Relaxed structures: P6/mmm SrAg5(11-21) on F-43m BN(100)

1 cell of SrAg5(11-21) on 8 of BN(100), with [2-1-1-3] along [001]; the film is strained by +3.5% and −4.9% in the plane and +1.2% along its normal. The learned potential PET-MAD placed the film on the substrate, for up to three pairs of terminations. DFT then relaxed up to 6 Å on each side of the interface, with the rest of the substrate held and the rest of the film rigid, and the same atoms of each slab alone.

The interface (25 Ag, 64 B, 64 N and 5 Sr atoms), relaxed in r2SCAN+rVV10:
158
Lattice="5.1061 5.1061 0 -5.1061 5.1061 0 0 0 40.32" pbc="T T F"
N -0.002 3.834 6.772
N -2.555 6.387 6.772
N 2.551 6.387 6.772
N -0.002 8.94 6.772
B -0.996 3.83 7.725
B 0.99 3.831 7.725
B -3.549 6.383 7.725
B -1.563 6.384 7.725
B 1.557 6.383 7.725
B 3.543 6.384 7.725
B -0.996 8.936 7.725
B 0.99 8.937 7.725
N -1.277 2.553 8.55
N 1.275 2.553 8.55
N -3.83 5.106 8.55
N -1.278 5.106 8.55
N 1.276 5.106 8.55
N 3.828 5.106 8.55
N -1.277 7.659 8.55
N 1.275 7.659 8.55
B 0 0.021 9.474
B 0 2.533 9.475
B -2.553 2.574 9.474
B 2.553 2.574 9.474
B -2.553 5.086 9.475
B 0 5.127 9.474
B 2.553 5.086 9.475
B 0 7.639 9.475
N -0.001 1.276 10.365
N -2.554 3.829 10.365
N -0.001 3.83 10.355
N 2.553 3.829 10.365
N -2.554 6.383 10.355
N -0.001 6.383 10.365
N 2.553 6.383 10.355
N -0.001 8.936 10.355
B -1.276 1.276 11.264
B 1.276 1.276 11.264
B -3.83 3.83 11.264
B -1.277 3.83 11.264
B 1.277 3.83 11.264
B 3.83 3.83 11.264
B -1.276 6.383 11.264
B 1.276 6.383 11.264
N -1.277 2.553 12.167
N 1.277 2.553 12.167
N -3.83 5.106 12.167
N -1.277 5.106 12.167
N 1.277 5.106 12.167
N 3.83 5.106 12.167
N -1.276 7.659 12.167
N 1.276 7.659 12.167
B 0 0 13.07
B -2.553 2.553 13.07
B 0 2.553 13.07
B 2.553 2.553 13.07
B -2.553 5.106 13.07
B 0 5.106 13.07
B 2.553 5.106 13.07
B 0 7.659 13.07
N 0 1.276 13.972
N -2.553 3.83 13.972
N 0 3.83 13.972
N 2.553 3.83 13.972
N -2.553 6.383 13.972
N 0 6.383 13.972
N 2.553 6.383 13.972
N 0 8.936 13.972
B -1.276 1.276 14.875
B 1.276 1.276 14.875
B -3.83 3.83 14.875
B -1.277 3.83 14.875
B 1.277 3.83 14.875
B 3.83 3.83 14.875
B -1.276 6.383 14.875
B 1.276 6.383 14.875
N -1.277 2.553 15.778
N 1.277 2.553 15.778
N -3.83 5.106 15.778
N -1.277 5.106 15.778
N 1.277 5.106 15.778
N 3.83 5.106 15.778
N -1.276 7.659 15.778
N 1.276 7.659 15.778
B 0 0 16.68
B -2.553 2.553 16.68
B 0 2.553 16.68
B 2.553 2.553 16.68
B -2.553 5.106 16.68
B 0 5.106 16.68
B 2.553 5.106 16.68
B 0 7.659 16.68
N 0.026 1.285 17.578
N -2.557 3.825 17.587
N -0.001 3.83 17.586
N 2.555 3.835 17.586
N -2.55 6.382 17.594
N -0.025 6.373 17.579
N 2.552 6.383 17.566
N 0.001 8.936 17.574
B -1.255 1.298 18.451
B -1.268 3.803 18.499
B 1.264 3.858 18.497
B 3.85 3.862 18.474
B -3.793 6.401 18.504
B -1.309 6.359 18.511
B 1.253 6.36 18.452
B 1.257 8.901 18.477
N 3.857 5.139 19.344
N 1.247 7.615 19.346
N -1.257 2.54 19.371
N 1.309 2.578 19.434
N -3.827 5.089 19.422
N 1.253 5.125 19.376
N -1.274 7.684 19.421
N -1.305 5.07 19.453
B -0.005 0.294 20.193
B 2.583 2.961 20.214
B -2.586 4.694 20.224
B 2.557 5.288 20.237
B 0.009 7.367 20.197
B 0.005 2.445 20.327
B 2.54 7.472 20.254
B 0.004 5.203 20.366
N -2.67 3.632 21.145
N -0.012 1.256 21.2
N 2.647 4.017 21.153
N -0.022 6.413 21.222
Ag 0.844 3.511 22.421
Sr 3.088 6.233 22.714
Ag -1.481 7.603 22.748
Ag 0.852 8.99 22.676
Ag -1.497 4.638 22.892
Ag -3.523 6.249 24.041
Ag -0.325 2.949 25.011
Ag 2.235 3.67 25.036
Ag -0.333 9.567 25.064
Ag -2.887 3.702 25.165
Sr -0.28 6.26 25.282
Ag 3.025 6.223 26.314
Ag 1.141 4.534 27.548
Sr -3.964 6.215 27.549
Ag 1.141 7.895 27.547
Ag -1.413 8.767 27.547
Ag -1.411 3.659 27.55
Ag -0.701 6.215 28.76
Ag 2.534 2.777 29.948
Ag -2.571 4.546 29.949
Ag -0.026 3.644 29.962
Sr 2.538 6.22 29.97
Ag -0.026 8.784 29.96
Ag 0.714 1.107 31.2
Ag -1.17 2.76 32.398
Ag 1.377 3.684 32.376
Ag 3.937 4.558 32.396
Sr -1.175 6.213 32.369
Ag 1.375 8.733 32.372
Ag 1.927 6.211 33.255

The strained slab of P6/mmm SrAg5(11-21) alone (25 Ag and 5 Sr atoms), relaxed in r2SCAN+rVV10:
30
Lattice="5.1061 5.1061 0 -5.1061 5.1061 0 0 0 24" pbc="T T F"
Ag -1.248 3.748 6.662
Ag -1.247 6.833 6.664
Ag 1.26 2.751 6.805
Sr 3.707 5.289 6.78
Ag 1.261 7.829 6.804
Ag -3.166 5.289 7.931
Sr 0.106 5.287 9.148
Ag 0.147 1.844 9.208
Ag 2.714 2.713 9.158
Ag -2.391 2.759 9.158
Ag 0.147 8.732 9.208
Ag 3.34 5.288 10.339
Ag -1.022 2.733 11.598
Ag 1.53 3.608 11.596
Sr -3.576 5.288 11.596
Ag 1.53 6.969 11.595
Ag -1.024 7.841 11.595
Ag -0.312 5.288 12.808
Ag 0.363 2.718 14.009
Ag -2.183 3.62 13.996
Sr 2.927 5.294 14.017
Ag -2.184 6.957 13.996
Ag 0.362 7.858 14.008
Ag -4.004 5.287 15.247
Ag -0.781 1.834 16.446
Ag 1.766 2.758 16.424
Sr -0.786 5.287 16.417
Ag 1.764 7.807 16.419
Ag -0.781 8.738 16.443
Ag 2.316 5.285 17.302

The interface (25 Ag, 64 B, 64 N and 5 Sr atoms), relaxed in r2SCAN+rVV10:
158
Lattice="5.1061 5.1061 0 -5.1061 5.1061 0 0 0 38.4" pbc="T T F"
B -0.003 0.002 6.622
B -2.556 2.555 6.622
B 2.55 2.555 6.622
B -0.002 5.108 6.622
N -0.001 1.27 7.006
N -2.554 3.823 7.006
N -0.001 3.839 7.003
N 2.552 3.823 7.006
N -2.554 6.392 7.003
N -0.001 6.376 7.006
N 2.552 6.392 7.003
N -0.001 8.945 7.003
B -1.276 1.277 7.91
B 1.276 1.277 7.91
B -3.829 3.83 7.91
B -1.277 3.83 7.91
B 1.278 3.831 7.91
B 3.829 3.83 7.91
B -1.276 6.383 7.91
B 1.276 6.383 7.91
N -1.264 2.553 8.818
N 1.264 2.553 8.817
N -3.817 5.106 8.818
N -1.289 5.106 8.817
N 1.289 5.106 8.818
N 3.817 5.106 8.817
N -1.264 7.659 8.818
N 1.264 7.659 8.817
B 0 0 9.724
B -2.553 2.553 9.724
B 0.001 2.554 9.725
B 2.553 2.553 9.724
B -2.552 5.107 9.725
B 0 5.106 9.724
B 2.554 5.107 9.725
B 0.001 7.66 9.725
N 0 1.276 10.614
N -2.553 3.83 10.614
N 0 3.83 10.614
N 2.553 3.83 10.614
N -2.553 6.383 10.614
N 0 6.383 10.614
N 2.553 6.383 10.614
N 0 8.936 10.614
B -1.276 1.276 11.517
B 1.276 1.276 11.517
B -3.83 3.83 11.517
B -1.277 3.83 11.517
B 1.277 3.83 11.517
B 3.83 3.83 11.517
B -1.276 6.383 11.517
B 1.276 6.383 11.517
N -1.277 2.553 12.419
N 1.277 2.553 12.419
N -3.83 5.106 12.419
N -1.277 5.106 12.419
N 1.277 5.106 12.419
N 3.83 5.106 12.419
N -1.276 7.659 12.419
N 1.276 7.659 12.419
B 0 0 13.322
B -2.553 2.553 13.322
B 0 2.553 13.322
B 2.553 2.553 13.322
B -2.553 5.106 13.322
B 0 5.106 13.322
B 2.553 5.106 13.322
B 0 7.659 13.322
N 0 1.276 14.225
N -2.553 3.83 14.225
N 0 3.83 14.225
N 2.553 3.83 14.225
N -2.553 6.383 14.225
N 0 6.383 14.225
N 2.553 6.383 14.225
N 0 8.936 14.225
B -1.276 1.276 15.127
B 1.276 1.276 15.127
B -3.83 3.83 15.127
B -1.277 3.83 15.127
B 1.277 3.83 15.127
B 3.83 3.83 15.127
B -1.276 6.383 15.127
B 1.276 6.383 15.127
N -1.277 2.553 16.03
N 1.277 2.553 16.03
N -3.83 5.106 16.03
N -1.277 5.106 16.03
N 1.277 5.106 16.03
N 3.83 5.106 16.03
N -1.276 7.659 16.03
N 1.276 7.659 16.03
B 0 0 16.927
B 0.004 2.552 16.932
B -2.554 5.107 16.935
B 0 5.102 16.927
B 2.552 5.103 16.935
B -2.553 7.656 16.935
B -0.002 7.658 16.932
B 2.552 7.657 16.924
N 0.008 1.261 17.828
N -2.557 3.817 17.821
N 0.005 3.842 17.827
N 2.557 3.812 17.844
N -2.545 6.396 17.844
N -0.003 6.368 17.826
N 2.548 6.392 17.821
N -0.006 8.947 17.825
B -1.272 1.307 18.72
B 1.278 1.289 18.744
B -1.272 3.8 18.722
B 1.273 3.813 18.745
B 1.268 6.409 18.734
B 1.265 8.903 18.733
B -1.265 6.401 18.753
B -1.267 8.92 18.75
N -1.231 2.553 19.591
N -3.794 5.1 19.631
N -1.314 5.097 19.63
N 1.309 5.108 19.633
N 3.79 5.115 19.63
N 1.234 7.656 19.612
N 1.227 2.551 19.65
N -1.213 7.661 19.662
B -2.554 4.968 20.183
B 2.549 5.244 20.183
B -0.038 2.554 20.295
B 0.046 7.659 20.347
Ag -0.068 5.192 21.649
Ag -0.068 10.13 21.648
Sr 2.55 2.553 21.766
Ag -2.604 4.29 22.396
Ag 2.502 5.924 22.396
Ag -0.328 2.555 22.591
Ag 0.28 7.661 22.954
Ag 0.744 4.92 24.365
Ag -4.363 5.296 24.364
Ag 3.431 4.16 24.511
Ag -1.675 6.053 24.512
Sr -2.175 2.553 25.006
Ag 1.468 2.554 25.712
Ag -0.409 0.874 26.963
Ag -0.409 4.235 26.962
Ag -2.963 5.107 26.963
Ag 2.145 5.105 26.965
Sr -0.409 7.66 26.964
Ag -2.244 2.554 28.186
Ag -4.147 4.211 29.343
Ag 0.96 6 29.347
Sr 0.995 2.557 29.357
Ag -1.599 5.11 29.4
Ag 3.509 5.109 29.402
Ag -0.859 7.66 30.589
Sr 2.499 7.664 31.709
Ag 2.315 4.08 31.834
Ag -0.176 5.097 31.765
Ag 4.93 5.116 31.764
Ag -2.789 6.133 31.834

The strained slab of P6/mmm SrAg5(11-21) alone (25 Ag and 5 Sr atoms), relaxed in r2SCAN+rVV10:
30
Lattice="5.1061 5.1061 0 -5.1061 5.1061 0 0 0 24" pbc="T T F"
Ag -1.167 2.558 6.661
Sr 1.974 2.558 7.504
Ag -3.191 4.223 7.507
Ag 1.914 5.999 7.505
Ag -0.627 5.072 7.612
Ag 4.478 5.148 7.613
Ag 0.052 7.662 8.728
Sr -1.755 2.555 9.897
Ag 3.336 4.237 10.007
Ag -4.295 5.039 10.007
Ag 0.812 5.179 10.007
Ag -1.77 5.979 10.005
Ag 1.472 2.555 11.175
Ag -0.369 0.874 12.415
Ag -0.369 4.236 12.414
Ag -2.922 5.107 12.414
Ag 2.186 5.105 12.417
Sr -0.368 7.661 12.415
Ag -2.204 2.554 13.637
Sr 1.036 2.558 14.808
Ag -4.107 4.211 14.795
Ag 1 6 14.798
Ag -1.559 5.11 14.852
Ag 3.549 5.109 14.853
Ag -0.819 7.661 16.041
Ag -0.136 5.097 17.217
Ag 4.97 5.116 17.216
Sr 2.539 7.664 17.16
Ag 2.356 4.08 17.286
Ag -2.748 6.133 17.285
